Relaxed structures from a DFT study of La on Si's site in SiC (P63mc)

They can include metastable forms and reference structures, such as a clean host or a free molecule. Learned potentials proposed many of the starting structures, and made any amorphous part.

A periodic cell (C48LaSi47, charge +1), relaxed in DD-RSH-CAM:
96
Lattice="0 0 10.0772 9.2335 5.3309 0 0 10.6619 0" pbc="T T T"
Si 1.573 2.704 -0.001
Si 3.106 5.31 0.004
Si 6.097 5.36 0.005
Si 7.658 8.082 0.007
Si 6.133 10.658 0.002
C 1.544 2.689 1.894
C 4.621 2.684 1.876
C 0.005 5.345 1.874
C 3.082 5.346 1.882
C 6.157 5.354 1.889
C 1.531 8.025 1.865
C 4.616 8.015 1.873
C 7.691 8.028 1.896
C 3.079 10.682 1.886
C 6.154 10.683 1.882
C 7.712 13.355 1.866
C 9.226 5.417 2.201
Si 3.078 1.8 2.519
Si 1.543 4.461 2.517
Si 4.615 4.453 2.518
Si 0.003 7.113 2.506
Si 3.088 7.12 2.504
Si 6.156 7.136 2.52
Si 4.62 9.788 2.515
Si 7.692 9.802 2.519
Si 6.149 12.456 2.505
Si -0.001 1.858 2.597
Si 7.667 4.467 2.58
Si 1.56 9.802 2.57
C 3.074 1.784 4.412
C 4.616 4.446 4.404
C 1.542 4.461 4.404
C 0.003 7.12 4.393
C 3.092 7.11 4.385
C 6.16 7.121 4.412
C 4.618 9.779 4.401
C 7.694 9.799 4.405
C 6.146 12.444 4.387
C 7.678 4.443 4.459
C 9.232 7.158 4.486
C 1.548 9.776 4.456
Si 1.549 2.695 5.049
Si 4.614 2.67 5.027
Si 0.005 5.343 5.023
Si 3.083 5.337 5.02
Si 6.138 5.344 5.037
Si 1.562 7.983 5.005
Si 4.62 8.005 5.027
Si 7.687 8.033 5.045
Si 3.095 10.671 5.04
Si 6.151 10.67 5.021
Si 7.679 13.314 5.007
Si 9.23 5.35 5.059
C 1.546 2.685 6.92
C 0.002 5.33 6.912
C 3.09 5.321 6.904
C 6.14 5.332 6.914
C 1.58 7.957 6.869
C 4.619 7.996 6.917
C 7.689 8.026 6.918
C 3.091 10.661 6.915
C 6.145 10.659 6.904
C 4.619 13.326 6.917
C 7.658 13.286 6.873
C 9.23 15.961 7.022
Si 0.005 8.75 7.422
Si 6.156 3.554 7.531
Si 1.557 6.189 7.527
Si 4.607 6.223 7.546
Si 7.639 6.265 7.535
Si 3.083 8.885 7.531
Si 7.684 11.518 7.531
Si 1.593 0.924 7.556
Si 0.006 3.556 7.551
Si 3.09 3.557 7.557
Si 6.146 8.897 7.554
Si 4.624 11.555 7.551
C 0.025 8.257 9.221
C 1.738 1.037 9.388
C 0.006 3.546 9.447
C 3.119 3.58 9.45
C 1.573 6.137 9.425
C 4.581 6.239 9.441
C 7.443 6.425 9.383
C 3.059 8.899 9.433
C 6.116 8.932 9.445
C 7.673 11.452 9.429
C 4.653 11.57 9.446
C 6.199 14.233 9.433
La 9.155 15.692 9.997
Si 4.628 2.676 10.069
Si 0.006 5.302 10.066
Si 1.63 7.863 10.064
Si 4.612 8.013 10.066
Si 3.117 10.7 10.07
Si 7.628 13.182 10.063

A periodic cell (C48LaSi47, charge +2, net moment 1 μB), relaxed in DD-RSH-CAM:
96
Lattice="0 0 10.0772 9.2335 5.3309 0 0 10.6619 0" pbc="T T T"
Si 6.031 5.33 0.004
Si 1.633 7.899 0.003
Si 7.66 8.121 0.004
Si 7.635 13.213 0.003
C 1.55 2.671 1.882
C 0.009 5.333 1.87
C 3.086 5.333 1.875
C 6.167 5.334 1.88
C 1.548 8.002 1.88
C 4.626 8 1.87
C 7.705 7.997 1.881
C 3.09 10.666 1.882
C 6.163 10.664 1.875
C 4.624 13.329 1.871
C 7.706 13.331 1.879
C 0.015 0.009 2.316
Si 4.607 4.434 2.512
Si 1.547 4.452 2.511
Si 0.011 7.099 2.514
Si 3.099 7.1 2.511
Si 6.155 7.117 2.514
Si 4.63 9.773 2.511
Si 7.7 9.791 2.511
Si 3.086 12.442 2.518
Si 6.144 12.432 2.513
Si 0.018 1.855 2.59
Si 1.616 9.748 2.588
Si 7.639 15.069 2.601
C 1.541 4.447 4.397
C 4.613 4.436 4.393
C 0.004 7.108 4.401
C 3.091 7.101 4.391
C 6.16 7.108 4.401
C 4.623 9.77 4.396
C 7.697 9.784 4.392
C 3.08 12.438 4.408
C 6.15 12.434 4.393
C 0.003 1.795 4.473
C 1.556 9.765 4.471
C 7.679 15.092 4.471
Si 1.558 2.684 5.041
Si 0.005 5.328 5.023
Si 3.08 5.327 5.017
Si 6.127 5.332 5.025
Si 1.56 7.97 5.021
Si 4.62 7.998 5.023
Si 7.684 8.023 5.022
Si 3.105 10.666 5.041
Si 6.156 10.661 5.018
Si 4.618 13.325 5.026
Si 7.684 13.297 5.025
Si 0.002 10.661 5.07
C 1.548 2.68 6.911
C 0.002 5.327 6.912
C 3.08 5.322 6.901
C 6.122 5.324 6.895
C 1.569 7.966 6.889
C 4.617 7.995 6.912
C 7.686 8.032 6.891
C 3.097 10.658 6.911
C 6.152 10.663 6.901
C 4.619 13.325 6.915
C 7.674 13.296 6.895
C 9.221 15.982 7.037
Si 0.008 3.553 7.536
Si 3.089 3.557 7.548
Si 1.55 6.194 7.533
Si 4.594 6.224 7.533
Si 7.615 6.27 7.457
Si 0.008 8.785 7.454
Si 3.084 8.888 7.535
Si 6.142 8.901 7.534
Si 7.69 11.523 7.533
Si 4.628 11.553 7.549
Si 6.155 14.211 7.526
Si 1.606 11.586 7.552
C 7.286 6.484 9.297
C 0.028 8.387 9.291
C 0.012 3.539 9.437
C 3.119 3.58 9.443
C 1.561 6.159 9.431
C 4.56 6.243 9.431
C 3.075 8.898 9.435
C 6.117 8.929 9.432
C 7.689 11.482 9.432
C 4.662 11.568 9.443
C 1.749 11.669 9.38
C 6.194 14.234 9.432
La 9.068 15.888 10.027
Si 1.589 2.692 10.062
Si 0.012 5.313 10.065
Si 3.083 5.313 10.073
Si 4.61 8.011 10.065
Si 3.127 10.688 10.061
Si 6.145 10.669 10.073
Si 4.624 13.329 10.065

A periodic cell (C48LaSi47, atomic moments summing to 0.6 μB), relaxed in r2SCAN:
96
Lattice="0 0 10.0772 9.2335 5.3309 0 0 10.6619 0" pbc="T T T"
Si 3.07 5.318 0.003
Si 6.155 10.678 0.004
C 1.548 2.656 1.883
C 0.011 5.328 1.875
C 3.086 5.325 1.884
C 6.172 5.331 1.875
C 1.551 7.994 1.885
C 4.623 7.995 1.875
C 7.707 7.988 1.875
C 3.087 10.656 1.886
C 6.165 10.661 1.885
C 4.628 13.323 1.876
C 7.711 13.33 1.881
C 0.029 10.648 2.247
Si 1.545 4.436 2.511
Si 4.619 4.431 2.509
Si 0.013 7.105 2.514
Si 3.087 7.101 2.512
Si 6.16 7.109 2.506
Si 4.626 9.771 2.512
Si 7.706 9.779 2.509
Si 3.086 12.431 2.514
Si 6.164 12.439 2.51
Si 0.018 1.779 2.587
Si 1.566 9.761 2.59
Si 7.702 15.092 2.592
C 1.541 4.449 4.398
C 4.607 4.431 4.392
C 0.007 7.112 4.408
C 3.094 7.098 4.399
C 6.163 7.105 4.398
C 4.633 9.766 4.4
C 7.7 9.79 4.393
C 3.078 12.432 4.41
C 6.152 12.435 4.397
C 0.003 1.81 4.469
C 1.581 9.75 4.48
C 7.667 15.086 4.469
Si 1.55 2.683 5.041
Si 0.008 5.337 5.028
Si 3.079 5.328 5.023
Si 6.13 5.321 5.019
Si 1.564 7.978 5.042
Si 4.625 7.994 5.026
Si 7.693 8.026 5.018
Si 0.007 10.658 5.045
Si 3.106 10.653 5.045
Si 6.159 10.665 5.023
Si 4.616 13.321 5.029
Si 7.686 13.31 5.039
C 1.551 2.69 6.908
C 4.619 2.666 6.919
C 0.001 5.33 6.918
C 3.076 5.328 6.907
C 6.112 5.324 6.883
C 1.563 7.972 6.907
C 4.618 7.997 6.916
C 7.681 8.042 6.881
C 3.106 10.656 6.911
C 6.154 10.666 6.907
C 7.678 13.302 6.906
C 9.22 5.335 7.004
Si 7.607 6.274 7.448
Si 0.004 3.553 7.536
Si 4.594 6.224 7.542
Si 0.006 8.798 7.527
Si 3.079 8.886 7.547
Si 6.143 8.905 7.543
Si 1.607 11.587 7.541
Si 6.16 14.216 7.533
Si 3.09 3.562 7.555
Si 1.545 6.205 7.554
Si 7.692 11.535 7.553
Si 4.629 11.555 7.556
C 7.219 6.51 9.248
C 0.028 8.52 9.331
C 1.819 11.696 9.345
C 0.006 3.531 9.435
C 3.126 3.586 9.449
C 1.564 6.154 9.447
C 4.54 6.24 9.44
C 3.071 8.891 9.443
C 6.104 8.945 9.44
C 7.685 11.49 9.447
C 4.674 11.568 9.449
C 6.19 14.232 9.434
La 9.049 5.389 10
Si 1.6 2.688 10.06
Si 0.009 5.315 10.066
Si 6.031 5.338 10.068
Si 1.567 7.924 10.063
Si 4.598 8.01 10.067
Si 7.635 8.11 10.067
Si 3.131 10.683 10.062
Si 7.7 13.249 10.061
Si 4.636 13.329 10.068
